Relaxed structures from a DFT study of HF adsorbed on AlN(10-10), with one F on each top Al and one H on each top N

They can include metastable forms and reference structures, such as a clean host or a free molecule. Learned potentials proposed many of the starting structures, and made any amorphous part.

A slab (Al48F13H13N48), relaxed in r2SCAN+rVV10 with the first 60 atoms held:
122
Lattice="10.556 0 0 -4.6852 8.7729 0 0 0 29" pbc="T T F"
F 1.662 0.183 5
F 4.399 1.645 5
F 7.137 3.107 5
F -0.681 4.57 5
F 2.057 6.031 5
F 4.794 7.494 5
H 8.136 1.237 5.637
H 0.318 2.699 5.636
H 3.056 4.161 5.636
H 5.794 5.623 5.637
H -2.025 7.085 5.637
H 0.713 8.548 5.637
Al 1.38 0.71 6.552
N 8.307 0.917 6.597
Al 4.118 2.172 6.552
N 0.489 2.379 6.597
Al 6.856 3.635 6.552
N 3.227 3.841 6.597
Al -0.963 5.097 6.552
N 5.964 5.304 6.597
Al 1.775 6.559 6.552
N -1.854 6.766 6.597
Al 4.513 8.021 6.552
N 0.884 8.228 6.597
Al 6.636 0.751 7.45
Al -1.182 2.213 7.45
Al 1.556 3.675 7.45
Al 4.294 5.137 7.45
Al -3.524 6.599 7.45
Al -0.787 8.061 7.45
N 3.015 0.944 7.467
N 5.753 2.406 7.467
N -2.066 3.868 7.467
N 0.672 5.33 7.467
N 3.41 6.792 7.467
N -4.408 8.254 7.467
Al 0 0 9.25
N 6.924 0.213 9.236
Al 2.738 1.462 9.25
N -0.894 1.675 9.236
Al 5.476 2.924 9.25
N 1.843 3.137 9.236
Al -2.342 4.386 9.25
N 4.581 4.599 9.236
Al 0.395 5.848 9.25
N -3.237 6.062 9.236
Al 3.133 7.311 9.25
N -0.499 7.524 9.236
Al 5.278 0.001 10.14
Al 8.015 1.463 10.14
Al 0.197 2.925 10.14
Al 2.935 4.387 10.14
Al 5.673 5.849 10.14
Al -2.146 7.311 10.14
N 1.646 0.213 10.15
N 4.383 1.675 10.15
N 7.121 3.137 10.151
N -0.697 4.6 10.151
N 2.041 6.062 10.15
N 4.779 7.524 10.15
Al 1.369 0.732 11.939
N 8.293 0.944 11.93
Al 4.107 2.193 11.939
N 0.474 2.406 11.929
Al 6.843 3.656 11.94
N 3.213 3.868 11.928
Al -0.974 5.118 11.941
N 5.949 5.33 11.929
Al 1.764 6.581 11.94
N -1.869 6.792 11.929
Al 4.501 8.042 11.941
N 0.87 8.255 11.93
Al 6.648 0.731 12.83
N 3.015 0.942 12.841
Al -1.171 2.194 12.829
N 5.753 2.406 12.843
Al 1.567 3.657 12.825
N 8.489 3.868 12.844
Al 4.303 5.118 12.83
N 0.673 5.331 12.841
Al -3.515 6.58 12.828
N 3.41 6.793 12.846
Al -0.775 8.04 12.829
N -4.409 8.255 12.844
Al 10.545 0.017 14.628
N 6.927 0.214 14.614
Al 2.729 1.481 14.625
N -0.891 1.674 14.616
Al 5.464 2.943 14.627
N 1.844 3.135 14.607
Al 8.198 4.409 14.629
N 4.579 4.598 14.612
Al 0.387 5.866 14.629
N 7.314 6.063 14.611
Al 3.121 7.329 14.635
N -0.497 7.522 14.612
N 1.66 0.189 15.479
Al 8.026 1.444 15.527
N 4.398 1.646 15.475
Al 0.206 2.915 15.505
N 7.133 3.111 15.481
Al 2.944 4.365 15.525
N -0.69 4.573 15.466
Al 5.682 5.828 15.526
N 2.057 6.033 15.481
Al -2.134 7.288 15.524
N 4.793 7.498 15.484
Al 0.605 8.751 15.527
H 1.503 0.487 16.448
H 4.229 1.966 16.435
H 6.963 3.432 16.441
H -0.805 4.889 16.438
H 4.622 7.815 16.445
H 1.863 6.309 16.452
F 8.343 0.94 17.08
F 0.52 2.451 17.095
F 3.221 3.783 17.064
F 5.949 5.292 17.078
F -1.881 6.785 17.084
F 0.892 8.253 17.084
H 0.892 3.964 18.032
F 0.749 4.889 18.008
